Relaxed structures from a DFT study of these cases:
- Hf (P63/mmc)
- pseudomorphic Hf on bare TaC(100)

They can include metastable forms and reference structures, such as a clean host or a free molecule. Learned potentials proposed many of the starting structures, and made any amorphous part.

Whole layers (C8HfTa8, net moment 1.1 μB), relaxed in r2SCAN+rVV10 with the first 4 atoms held:
17
Lattice="2.6203 -1.7468 0 1.7468 2.6203 0 0 0 37.6" pbc="T T F"
Ta 0 0 2
C 2.184 0.437 2
C 0 0 4.227
Ta 2.184 0.437 4.227
Ta 0 0 6.454
C 2.184 0.437 6.454
C 0 0 8.658
Ta 2.184 0.437 8.706
Ta 0 0 10.883
C 2.184 0.437 10.919
C 0 0 13.13
Ta 2.184 0.437 13.118
Ta 0 0 15.347
C 2.184 0.437 15.356
Ta 2.184 0.437 17.493
C 0 0 17.704
Hf 2.184 0.437 20.421

Whole layers (C8HfTa8, net moment 0.8 μB), relaxed in r2SCAN+rVV10 with the first 4 atoms held:
17
Lattice="2.6203 -1.7468 0 1.7468 2.6203 0 0 0 37.6" pbc="T T F"
Ta 0 0 2
C 2.184 0.437 2
C 0 0 4.227
Ta 2.184 0.437 4.227
Ta 0 0 6.441
C 2.183 0.437 6.458
C 0 0 8.65
Ta 2.183 0.437 8.715
Ta 2.62 -1.746 10.886
C 2.183 0.437 10.911
C 2.619 -1.746 13.135
Ta 2.183 0.437 13.096
C 2.182 0.437 15.349
Ta 2.619 -1.746 15.394
Ta 2.182 0.438 17.518
C 2.619 -1.746 17.591
Hf 2.619 -1.746 19.777

Whole layers (C8HfTa8, net moment 0.6 μB), relaxed in PBEsol with the first 4 atoms held:
17
Lattice="2.6203 -1.7468 0 1.7468 2.6203 0 0 0 37.6" pbc="T T F"
Ta 0 0 2
C 2.184 0.437 2
C 0 0 4.227
Ta 2.184 0.437 4.227
Ta 0 0 6.433
C 2.184 0.437 6.445
C 0 0 8.633
Ta 2.184 0.437 8.687
Ta 0 0 10.857
C 2.184 0.437 10.882
C 0 0 13.094
Ta 2.184 0.437 13.065
Ta 0 0 15.339
C 2.184 0.437 15.301
Ta 2.184 0.437 17.449
C 0 0 17.542
Hf 0 0 19.708

Whole layers (C8HfTa8, net moment 0.5 μB), relaxed in rev-vdW-DF2 with the first 4 atoms held:
17
Lattice="2.6203 -1.7468 0 1.7468 2.6203 0 0 0 37.6" pbc="T T F"
Ta 0 0 2
C 2.184 0.437 2
C 0 0 4.227
Ta 2.184 0.437 4.227
Ta 0 0 6.449
C 2.184 0.437 6.465
C 0 0 8.665
Ta 2.184 0.437 8.725
Ta 0 0 10.907
C 2.184 0.437 10.933
Ta 2.184 0.437 13.129
C 0 0 13.16
Ta 0 0 15.423
C 2.184 0.437 15.382
Ta 2.184 0.437 17.546
C 0 0 17.644
Hf 0 0 19.833

Whole layers (C8HfTa8, net moment 0.7 μB), relaxed in RPBE with the first 4 atoms held:
17
Lattice="2.6203 -1.7468 0 1.7468 2.6203 0 0 0 37.6" pbc="T T F"
Ta 0 0 2
C 2.184 0.437 2
C 0 0 4.227
Ta 2.184 0.437 4.227
Ta 0 0 6.47
C 2.184 0.437 6.491
C 0 0 8.708
Ta 2.184 0.437 8.775
Ta 0 0 10.972
C 2.184 0.437 10.999
C 0 0 13.248
Ta 2.184 0.437 13.212
Ta 0 0 15.534
C 2.184 0.437 15.489
Ta 2.184 0.437 17.675
C 0 0 17.778
Hf 0 0 19.989

Whole layers (C8Hf2Ta8, net moment 0.5 μB), relaxed in r2SCAN+rVV10 with the first 4 atoms held:
18
Lattice="2.6203 -1.7468 0 1.7468 2.6203 0 0 0 37.6" pbc="T T F"
Ta 0 0 2
C 2.184 0.437 2
C 0 0 4.227
Ta 2.184 0.437 4.227
Ta 0 0 6.456
C 2.184 0.437 6.455
C 0 0 8.655
Ta 2.184 0.437 8.714
Ta 0 0 10.879
C 2.184 0.437 10.925
C 0 0 13.13
Ta 2.184 0.437 13.128
Ta 0 0 15.381
C 2.184 0.437 15.35
Ta 2.184 0.437 17.483
C 0 0 17.645
Hf 0 0 19.921
Hf 2.184 0.437 21.959

Whole layers (C8Hf2Ta8, net moment 0.5 μB), relaxed in r2SCAN+rVV10 with the first 4 atoms held:
18
Lattice="2.6203 -1.7468 0 1.7468 2.6203 0 0 0 37.6" pbc="T T F"
Ta 0 0 2
C 2.184 0.437 2
C 0 0 4.227
Ta 2.184 0.437 4.227
Ta 2.62 -1.747 6.466
C 2.183 0.437 6.452
C 2.619 -1.746 8.664
Ta 2.183 0.437 8.704
Ta 2.619 -1.746 10.879
C 2.183 0.437 10.931
C 2.619 -1.746 13.129
Ta 2.182 0.438 13.152
Ta 2.619 -1.746 15.361
C 2.182 0.438 15.352
Ta 2.182 0.438 17.454
C 2.619 -1.746 17.811
Hf 3.491 -0.435 20.059
Hf 1.307 -0.872 22.112

Whole layers (C8Hf2Ta8, net moment 0.5 μB), relaxed in PBEsol with the first 4 atoms held:
18
Lattice="2.6203 -1.7468 0 1.7468 2.6203 0 0 0 37.6" pbc="T T F"
Ta 0 0 2
C 2.184 0.437 2
C 0 0 4.227
Ta 2.184 0.437 4.227
Ta 0 0 6.442
C 2.184 0.437 6.441
C 0 0 8.637
Ta 2.184 0.437 8.685
Ta 0 0 10.852
C 2.184 0.437 10.89
C 0 0 13.088
Ta 2.184 0.437 13.088
Ta 0 0 15.325
C 2.184 0.437 15.302
Ta 2.184 0.437 17.424
C 0 0 17.58
Hf 0 0 19.843
Hf 2.184 0.437 21.855

Whole layers (C8Hf2Ta8, net moment 0.4 μB), relaxed in rev-vdW-DF2 with the first 4 atoms held:
18
Lattice="2.6203 -1.7468 0 1.7468 2.6203 0 0 0 37.6" pbc="T T F"
Ta 0 0 2
C 2.184 0.437 2
C 0 0 4.227
Ta 2.184 0.437 4.227
Ta 0 0 6.46
C 2.184 0.437 6.462
C 0 0 8.67
Ta 2.184 0.437 8.724
Ta 0 0 10.901
C 2.184 0.437 10.943
C 0 0 13.156
Ta 2.184 0.437 13.155
Ta 0 0 15.409
C 2.184 0.437 15.384
Ta 2.184 0.437 17.522
C 0 0 17.685
Hf 0 0 19.966
Hf 2.184 0.437 22.002

Whole layers (C8Hf2Ta8, net moment 0.5 μB), relaxed in RPBE with the first 4 atoms held:
18
Lattice="2.6203 -1.7468 0 1.7468 2.6203 0 0 0 37.6" pbc="T T F"
Ta 0 0 2
C 2.184 0.437 2
C 0 0 4.227
Ta 2.184 0.437 4.227
Ta 0 0 6.483
C 2.184 0.437 6.489
C 0 0 8.714
Ta 2.184 0.437 8.774
Ta 0 0 10.967
C 2.184 0.437 11.013
C 0 0 13.245
Ta 2.184 0.437 13.243
Ta 0 0 15.52
C 2.184 0.437 15.494
Ta 2.184 0.437 17.649
C 0 0 17.83
Hf 0 0 20.143
Hf 2.184 0.437 22.233

Whole layers (C8Hf3Ta8, net moment 0.6 μB), relaxed in r2SCAN+rVV10 with the first 4 atoms held:
19
Lattice="2.6203 -1.7468 0 1.7468 2.6203 0 0 0 37.6" pbc="T T F"
Ta 0 0 2
C 2.184 0.437 2
C 0 0 4.227
Ta 2.184 0.437 4.227
Ta 0 0 6.453
C 2.184 0.437 6.455
C 0 0 8.654
Ta 2.184 0.437 8.712
Ta 0 0 10.88
C 2.184 0.437 10.92
C 0 0 13.13
Ta 2.184 0.437 13.118
Ta 0 0 15.38
C 2.184 0.436 15.351
Ta 2.184 0.436 17.492
C 0 0 17.627
Hf 0 0 19.89
Hf 2.184 0.437 22.102
Hf 0 0 24.169

Whole layers (C8Hf3Ta8, net moment 0.5 μB), relaxed in r2SCAN+rVV10 with the first 4 atoms held:
19
Lattice="2.6203 -1.7468 0 1.7468 2.6203 0 0 0 37.6" pbc="T T F"
Ta 0 0 2
C 2.184 0.437 2
C 0 0 4.227
Ta 2.184 0.437 4.227
Ta 0 0 6.452
C 2.184 0.437 6.454
C 0 0 8.653
Ta 2.184 0.437 8.711
Ta 2.62 -1.747 10.88
C 2.183 0.437 10.918
Ta 2.183 0.437 13.116
C 4.366 0.873 13.129
Ta 2.62 -1.746 15.378
C 2.183 0.437 15.35
Ta 2.183 0.437 17.491
C 4.366 0.874 17.625
Hf 2.619 -1.746 19.888
Hf 2.184 0.44 22.102
Hf 2.621 -1.743 24.168

Whole layers (C8Hf3Ta8, net moment 0.3 μB), relaxed in PBEsol with the first 4 atoms held:
19
Lattice="2.6203 -1.7468 0 1.7468 2.6203 0 0 0 37.6" pbc="T T F"
Ta 0 0 2
C 2.184 0.437 2
C 0 0 4.227
Ta 2.184 0.437 4.227
Ta 0 0 6.439
C 2.184 0.437 6.441
C 0 0 8.635
Ta 2.184 0.437 8.682
Ta 0 0 10.852
C 2.184 0.437 10.884
C 0 0 13.087
Ta 2.183 0.437 13.079
Ta 0 0 15.323
C 2.183 0.437 15.301
Ta 2.183 0.437 17.431
C 2.62 -1.747 17.564
Hf 0 0 19.811
Hf 2.184 0.437 21.999
Hf 0 0 24.006

Whole layers (C8Hf3Ta8, net moment 0.2 μB), relaxed in rev-vdW-DF2 with the first 4 atoms held:
19
Lattice="2.6203 -1.7468 0 1.7468 2.6203 0 0 0 37.6" pbc="T T F"
Ta 0 0 2
C 2.184 0.437 2
C 0 0 4.227
Ta 2.184 0.437 4.227
Ta 0 0 6.458
C 2.184 0.437 6.461
C 0 0 8.668
Ta 2.183 0.437 8.721
Ta 2.62 -1.747 10.902
C 2.183 0.437 10.938
Ta 2.183 0.437 13.145
C 2.62 -1.747 13.156
Ta 2.62 -1.747 15.409
C 2.183 0.437 15.384
Ta 2.183 0.437 17.532
C 2.62 -1.747 17.668
Hf 2.62 -1.747 19.935
Hf 2.183 0.437 22.157
Hf 0 0 24.193

Whole layers (C8Hf3Ta8, net moment 0.4 μB), relaxed in RPBE with the first 4 atoms held:
19
Lattice="2.6203 -1.7468 0 1.7468 2.6203 0 0 0 37.6" pbc="T T F"
Ta 0 0 2
C 2.184 0.437 2
C 0 0 4.227
Ta 2.184 0.437 4.227
Ta 0 0 6.481
C 2.184 0.437 6.488
C 0 0 8.712
Ta 2.184 0.437 8.772
Ta 0 0 10.967
C 2.184 0.437 11.008
C 0 0 13.246
Ta 2.184 0.437 13.233
Ta 0 0 15.521
C 2.183 0.437 15.495
Ta 2.183 0.437 17.66
C 2.62 -1.747 17.811
Hf 0 0 20.105
Hf 2.184 0.437 22.415
Hf 0 0 24.53
